Relaxed surfaces of Zn3V2O8 (Cmce)

Miller indices refer to the conventional cell with roughly a = 6.1 Å, b = 11.5 Å, c = 8.2 Å. A slab's termination, or an adsorbate's site, needn't be the most stable one. Unless it was free, the lattice is the bulk crystal's, which may come from another functional.

A (131) slab (64 O, 16 V and 24 Zn atoms), relaxed in r2SCAN+U with the first 44 atoms held:
104
Lattice="10.2287 0 0 4.8545 9.3212 0 0 0 28.1732" pbc="T T F"
O 3.224 1.23 11.84
O 8.338 1.238 11.829
V 10.702 8.245 11.811
O 3.889 4.063 12.328
O 8.989 4.055 12.321
Zn 14.058 8.607 12.299
O 4.577 6.749 12.51
V 7.184 9.165 12.537
Zn 4.854 2.174 12.576
Zn 9.969 2.174 12.576
V 7.379 4.504 12.615
O 9.987 6.921 12.642
O 0.72 0.293 12.83
O 5.82 0.285 12.824
Zn 10.735 5.062 12.853
O 6.485 3.118 13.312
O 11.599 3.11 13.323
V 3.861 5.425 13.34
O 7.352 5.806 13.702
O 12.48 5.814 13.708
Zn 7.412 1.202 13.809
O 7.9 8.666 14.019
O 13.31 8.835 14.155
Zn 8.943 6.978 14.364
O 3.875 2.365 14.465
O 9.003 2.373 14.471
V 2.265 2.755 14.833
O 4.755 5.07 14.85
O 9.87 5.061 14.862
Zn 5.62 3.117 15.32
O 5.406 7.887 15.343
O 10.535 7.895 15.349
O 6.368 1.259 15.531
V 8.976 3.676 15.558
Zn 6.386 6.006 15.597
Zn 11.5 6.006 15.597
V 14.025 8.336 15.636
O 1.549 1.431 15.664
O 2.238 4.117 15.845
O 7.366 4.124 15.852
Zn 7.152 8.894 15.875
O 8.017 6.941 16.344
O 13.131 6.95 16.333
V 10.507 9.256 16.362
O 3.413 4.66 7.306
O 10.461 0.837 7.985
O 10.721 4.251 8.154
O 5.882 4.336 8.283
Zn 10.002 2.593 8.521
V 4.215 4.486 8.658
O 11.481 6.723 8.876
O 7.469 9.291 9.143
O 7.691 0.186 9.289
Zn 7.408 4.555 9.309
V 0.938 0.407 9.443
O 8.318 2.842 9.421
V 10.605 5.416 9.354
O 8.846 5.883 9.423
O 3.524 3.036 9.559
O 4.046 6.003 9.623
Zn 13.101 7.586 9.561
Zn 8.3 7.643 9.826
Zn 4.121 1.213 9.897
O 4.817 8.484 10.184
V 7.534 1.51 10.254
O 11.059 1.842 10.413
O 9.829 8.677 10.387
O 5.915 1.927 10.567
Zn 5.494 6.598 10.806
O 11.267 4.774 10.865
Zn 2.325 3.262 11.086
O 6.665 5.023 11.129
O 7.163 7.835 11.467
O 12.337 7.864 11.46
O 4.018 0.315 16.713
O 9.192 0.345 16.706
O 9.69 3.156 17.044
Zn 3.801 4.918 17.088
O 5.088 3.406 17.308
Zn 10.861 1.582 17.367
O 10.44 6.253 17.606
O 5.296 6.338 17.76
O 11.38 8.824 17.787
V 8.821 6.67 17.92
O 6.163 9.017 17.989
Zn 8.055 0.536 18.348
Zn 12.234 6.967 18.276
O 2.08 2.177 18.55
Zn 3.254 0.593 18.612
O 12.831 5.143 18.615
V 5.188 7.773 18.731
O 7.509 2.297 18.75
V 5.75 2.764 18.819
O 8.036 5.338 18.752
Zn 8.947 3.624 18.864
O 8.664 7.994 18.885
O 13.741 8.21 19.031
O 4.874 1.456 19.298
V 12.14 3.694 19.515
Zn 6.353 5.587 19.652
O 10.473 3.843 19.891
O 5.634 3.929 20.019
O 5.894 7.343 20.189
O 2.714 3.519 20.868

A (113) slab (80 O, 20 V and 30 Zn atoms), relaxed in r2SCAN+U with the first 58 atoms held:
130
Lattice="6.5171 0 0 1.9179 18.0736 0 0 0 28.4693" pbc="T T F"
O 5.368 8.196 11.626
V 6.874 15.051 11.746
Zn 6.517 3.761 11.789
V 1.561 10.545 11.831
Zn 4.217 12.798 11.789
O 3.067 17.401 11.952
Zn 3.5 7.63 12.122
O 4.545 3.034 12.171
O 2.246 12.063 12.156
V 6.362 0.34 12.43
O 1.4 7.107 12.433
O 5.63 16.138 12.436
O 0.445 1.898 12.735
O 4.663 10.943 12.75
Zn 3.529 15.58 12.679
O 1.661 14.848 12.848
O 3.962 5.977 13.175
O 3.26 0.854 13.289
Zn 2.094 5.245 13.345
O 7.478 9.883 13.274
V 3.86 2.411 13.594
O 6.511 4.687 13.588
O 4.224 13.718 13.591
O 3.378 8.762 13.867
Zn 2.124 13.195 13.902
O 7.595 17.791 13.852
O 2.557 3.425 14.072
Zn 1.406 8.027 14.235
V 4.062 10.281 14.192
Zn 5.623 17.064 14.235
V 5.266 5.774 14.277
O 6.772 12.63 14.398
Zn 0.688 2.86 14.567
O 5.951 7.292 14.602
O 3.651 16.337 14.617
O 5.105 2.337 14.879
O 2.818 11.368 14.882
V 5.468 13.643 14.876
Zn 7.235 10.809 15.125
O 1.851 6.172 15.195
O 6.069 15.201 15.18
O 5.366 10.077 15.294
O 1.151 1.207 15.621
O 4.666 5.112 15.72
O 2.366 14.156 15.735
Zn 5.799 0.474 15.79
O 1.412 8.947 16.036
V 2.967 15.714 16.039
O 5.617 17.99 16.033
O 0.566 3.992 16.313
Zn 5.829 8.424 16.348
O 4.784 13.021 16.298
O 8.18 16.728 16.517
V 1.251 5.51 16.638
V 2.455 1.003 16.723
Zn 5.111 3.256 16.68
Zn 2.812 12.293 16.68
O 3.96 7.859 16.843
O 3.85 12.169 7.331
O 1.419 2.331 7.774
O 3.232 15.198 8.233
O 2.879 9.891 8.327
V 3.161 11.554 8.613
O 0.174 0.22 8.842
O 1.383 5.095 8.793
O 5.872 14.186 8.754
Zn 1.578 14.418 8.792
O 1.665 12.511 8.976
V 1.043 1.657 9.156
Zn 6.052 4.601 9.161
O 4.089 4.217 9.289
V 4.554 15.2 9.288
Zn 2.414 8.46 9.408
Zn 7.149 17.367 9.543
O 5.244 16.797 9.562
O 7.166 7.774 9.724
Zn 6.317 12.402 9.668
V 2.679 5.144 9.866
O 6.318 2.786 9.973
O 4.424 11.7 9.985
O 2.572 1.483 10.136
O 3.194 6.791 10.133
Zn 4.262 2.446 10.274
O 7.637 15.609 10.307
O 6.808 10.663 10.679
O 3.917 14.604 10.789
O 6.008 5.586 10.916
Zn 4.925 10.025 11.018
O 5.083 0.392 11.211
V 6.647 7.149 11.167
O 2.812 9.46 11.18
O 2.052 4.515 11.335
Zn 4.89 17.995 11.323
O 6.267 13.505 11.48
O 3.062 2.549 16.989
O 7.277 11.54 17.134
Zn 6.356 16.133 17.146
O 6.517 6.595 17.289
V 2.682 8.906 17.303
O 4.246 15.662 17.258
Zn 4.404 6.03 17.452
O 3.321 10.468 17.554
O 5.411 1.451 17.68
O 2.521 5.392 17.79
O 1.692 0.445 18.163
Zn 5.067 13.609 18.196
O 6.135 9.264 18.336
O 6.756 14.572 18.333
O 4.905 4.355 18.485
O 3.011 13.269 18.496
V 6.649 10.91 18.603
O 2.162 8.28 18.745
Zn 3.012 3.653 18.801
Zn 4.098 16.761 18.926
O 6.002 17.331 18.908
Zn 6.914 7.594 19.061
V 4.775 0.855 19.181
O 5.24 11.838 19.18
Zn 3.277 11.453 19.308
V 1.769 14.398 19.313
O 1.146 3.544 19.493
O 2.637 15.834 19.627
Zn 1.234 1.637 19.677
O 3.457 1.869 19.715
O 1.429 10.959 19.677
V 6.167 4.501 19.856
O 6.449 6.163 20.142
O 6.097 0.856 20.237
O 7.91 13.723 20.695
O 5.479 3.886 21.139

A (130) slab (64 O, 16 V and 24 Zn atoms), relaxed in r2SCAN+U with the first 50 atoms held:
104
Lattice="8.2449 0 0 0 10.7595 0 0 0 29.1607" pbc="T T F"
Zn 6.184 1.578 11.631
O 4.114 1.358 11.735
V 7.255 6.906 11.713
O 0.008 1.578 11.875
Zn 0 10.218 12.145
O 2.023 10.222 12.139
O 6.222 10.214 12.151
O 8.236 8.099 12.415
V 0.99 2.771 12.577
O 4.131 8.319 12.555
Zn 2.061 8.098 12.659
O 2.245 6.115 12.958
O 6.367 6.116 12.956
Zn 6.184 4.133 13.255
V 5.113 9.461 13.337
O 0.008 3.913 13.359
O 4.114 4.132 13.498
O 2.1 2.017 13.763
Zn 4.122 2.013 13.769
O 6.145 2.009 13.775
O 4.131 10.654 14.039
O 8.236 0.114 14.178
V 3.132 5.325 14.2
Zn 2.061 10.653 14.282
O 1.878 8.67 14.581
O 6 8.671 14.579
Zn 6.184 6.687 14.879
V 7.255 1.256 14.961
O 4.114 6.467 14.982
O 0.008 6.687 15.122
Zn 0 4.568 15.392
O 2.023 4.572 15.386
O 6.222 4.564 15.398
O 8.236 2.449 15.662
O 4.131 2.668 15.802
V 0.99 7.88 15.824
Zn 2.061 2.448 15.906
O 2.245 0.465 16.205
O 6.367 0.466 16.203
Zn 6.184 9.242 16.502
V 5.113 3.81 16.584
O 0.008 9.022 16.606
O 4.114 9.241 16.746
O 2.1 7.126 17.01
Zn 4.122 7.122 17.016
O 6.145 7.118 17.022
O 4.131 5.003 17.286
O 8.236 5.223 17.426
V 3.132 10.434 17.447
Zn 2.061 5.003 17.53
O 0.031 0.78 7.44
O 6.197 2.444 7.498
O 2.112 8.842 8.026
V 7.339 1.837 8.405
O 0.576 6.6 8.403
Zn 1.235 10.513 8.364
O 0.231 3.206 8.912
O 5.972 5.005 8.953
Zn 7.859 5.041 8.989
V 1.177 7.992 9.128
O 3.817 3.301 9.219
Zn 2.017 2.8 9.454
O 2.227 0.842 9.69
O 0.024 9.212 9.671
O 6.601 0.875 9.76
V 4.9 4.306 10.027
Zn 6.318 9.725 10.063
O 4.213 9.756 10.235
O 2.205 7.586 10.532
O 6.167 7.71 10.602
O 3.945 5.628 10.663
Zn 4.215 7.585 10.66
V 3.194 0.157 10.95
O 0.005 5.769 10.91
Zn 2.014 5.531 11.109
O 5.837 3.534 11.319
O 1.857 3.563 11.328
O 1.714 3.047 17.841
O 5.98 3.018 17.833
Zn 6.137 1.05 18.052
V 7.316 6.424 18.211
O 4.128 0.812 18.251
O 8.067 0.953 18.497
Zn 0.093 9.755 18.501
O 2.045 9.63 18.559
O 6.327 9.755 18.628
O 0.09 7.584 18.926
V 0.777 2.275 19.134
Zn 2.195 7.616 19.098
O 2.479 5.705 19.401
O 6.35 5.739 19.471
O 4.146 8.129 19.49
Zn 6.139 3.781 19.707
O 7.939 3.28 19.941
V 5.3 9.349 20.033
Zn 3.736 1.54 20.171
O 1.849 1.576 20.208
O 4.354 3.375 20.249
V 3.216 4.744 20.756
Zn 5.358 6.827 20.797
O 4.699 10.74 20.757
O 6.235 8.498 21.135
O 2.074 4.137 21.663
O 4.153 5.801 21.721

A (110) slab (32 O, 8 V and 12 Zn atoms), relaxed in r2SCAN+U with the first 22 atoms held:
52
Lattice="6.5171 0 0 0 8.2449 0 0 0 26.3195" pbc="T T F"
V 4.754 0.99 11.163
Zn 1.582 2.061 11.209
O 1.339 8.236 11.228
O 5.999 2.1 11.816
Zn 6.005 4.122 11.819
O 6.011 6.145 11.823
O 4.154 0.008 12.411
Zn 3.911 6.184 12.43
V 0.739 7.255 12.475
O 4.033 4.114 12.641
O 2.044 2.245 13.16
O 2.043 6.367 13.159
O 0.054 8.236 13.678
V 3.348 3.132 13.844
Zn 0.176 2.061 13.889
O 6.45 4.131 13.909
Zn 4.599 0 14.5
O 4.593 2.023 14.497
O 4.605 6.222 14.503
O 2.748 4.114 15.091
Zn 2.505 6.184 15.111
V 5.85 5.113 15.156
O 0.051 3.846 7.142
O 4.729 2.075 7.935
V 6.1 2.993 8.39
O 2.65 4.311 8.51
Zn 2.998 2.411 8.588
O 1.075 1.847 8.913
O 0.857 6.366 9.184
Zn 0.75 0.012 9.279
O 5.608 4.099 9.686
V 2.104 5.214 9.777
Zn 5.418 6.06 9.795
O 5.352 8.201 9.936
O 3.496 6.04 10.427
O 3.439 1.871 10.52
O 1.47 4.133 10.958
O 2.617 0.01 15.361
O 0.648 5.993 15.799
O 0.591 1.918 15.892
O 5.252 4.079 16.383
V 1.983 1.091 16.542
Zn 5.186 1.937 16.525
O 4.996 8.222 16.633
Zn 3.337 4.134 17.04
O 3.23 2.244 17.135
O 3.012 5.97 17.407
Zn 1.089 6.533 17.731
O 1.437 0.188 17.809
V 4.504 7.115 17.929
O 5.875 6.198 18.384
O 4.036 7.969 19.178
